Relaxed point defects in NiGa (P6/mmm)

Each is one defect in a periodic cell, named by the atoms that it adds and removes. Nearby atoms may have rearranged, and its site needn't be the most stable one. Unless it was free, the lattice is the bulk crystal's, which may come from another functional.

One Ni vacancy (Ga24Ni23), relaxed in r2SCAN+rVV10:
47
Lattice="-2.4469 4.2382 -7.9461 2.4469 -4.2382 -7.9461 -4.8939 -8.4765 0" pbc="T T T"
Ni -6.115 -6.357 -11.917
Ni -3.67 -6.357 -11.919
Ni -1.226 -6.358 -11.921
Ni -4.894 -4.238 -11.876
Ga -2.446 -4.239 -11.921
Ni -1.223 -2.119 -11.919
Ni -2.447 0 -11.909
Ga -0.001 0.001 -11.917
Ga -2.442 -9.878 -9.933
Ga -2.452 -7.075 -9.933
Ga -4.888 -5.638 -9.889
Ga 0.002 -5.643 -9.933
Ga -4.899 -2.839 -9.889
Ga -0.002 -2.833 -9.933
Ga -2.446 -1.422 -9.925
Ga -2.448 1.422 -9.925
Ga -4.894 -8.467 -7.946
Ni -2.447 -8.476 -7.946
Ni -1.226 -6.352 -7.946
Ni 1.224 -6.353 -7.946
Ni -6.113 -6.323 -7.946
Ni -3.671 -6.323 -7.946
Ga -7.293 -4.238 -7.946
Ga -2.495 -4.238 -7.946
Ni 0 -4.238 -7.946
Ni -6.117 -2.153 -7.946
Ni -3.675 -2.154 -7.946
Ni -1.224 -2.124 -7.946
Ni 1.226 -2.125 -7.946
Ga -4.894 -0.009 -7.946
Ni -2.447 0 -7.946
Ga -2.442 -9.878 -5.959
Ga -2.452 -7.075 -5.959
Ga -4.888 -5.638 -6.003
Ga 0.002 -5.643 -5.959
Ga -4.899 -2.839 -6.003
Ga -0.002 -2.833 -5.959
Ga -2.446 -1.422 -5.967
Ga -2.448 1.422 -5.967
Ni -6.115 -6.357 -3.975
Ni -3.67 -6.357 -3.973
Ni -1.226 -6.358 -3.971
Ni -4.894 -4.238 -4.016
Ga -2.446 -4.239 -3.971
Ni -1.223 -2.119 -3.973
Ni -2.447 0 -3.984
Ga -0.001 0.001 -3.975

One Ga vacancy (Ga23Ni24), relaxed in r2SCAN+rVV10:
47
Lattice="-2.4469 4.2382 -7.9461 2.4469 -4.2382 -7.9461 -4.8939 -8.4765 0" pbc="T T T"
Ga -4.896 -8.46 -15.852
Ga -2.458 -4.245 -15.853
Ga -4.896 -8.46 -11.959
Ga -2.458 -4.245 -11.958
Ni -2.455 -8.465 -11.931
Ni -1.231 -6.352 -11.931
Ni -6.095 -6.345 -11.89
Ni -3.692 -6.342 -11.89
Ni -4.891 -4.265 -11.89
Ni -1.225 -2.12 -11.92
Ni 1.218 -2.122 -11.921
Ga -2.453 -9.893 -9.969
Ga -2.434 -7.056 -9.933
Ga -4.9 -5.654 -9.897
Ga 0.007 -5.647 -9.933
Ga -4.881 -2.818 -9.933
Ga -0.016 -2.835 -9.929
Ga -2.44 -1.409 -9.933
Ga -2.463 1.404 -9.936
Ni -3.648 -10.583 -7.976
Ni -1.245 -10.58 -7.976
Ni -2.445 -8.503 -7.976
Ga -4.881 -8.486 -7.906
Ni -3.665 -6.37 -7.934
Ni -1.223 -6.366 -7.934
Ni 1.222 -6.358 -7.945
Ni -4.902 -4.227 -7.934
Ga -2.445 -4.237 -7.918
Ni 0.007 -4.232 -7.931
Ni -3.678 -2.114 -7.934
Ni -1.215 -2.116 -7.931
Ni -2.448 -0.001 -7.945
Ni -1.229 2.116 -7.944
Ga -2.446 -7.159 -5.96
Ga -4.895 -5.651 -5.96
Ga 0.001 -5.65 -5.96
Ga -4.976 -2.776 -5.96
Ga 0.086 -2.776 -5.96
Ga -2.445 -1.412 -5.96
Ga -2.452 1.41 -5.96
Ga -4.881 -8.486 -4.013
Ni -3.665 -6.37 -3.985
Ni -1.223 -6.366 -3.985
Ga -2.445 -4.237 -4.001
Ni 0.007 -4.232 -3.988
Ni -1.215 -2.116 -3.988
Ni -2.448 -0.001 -3.974
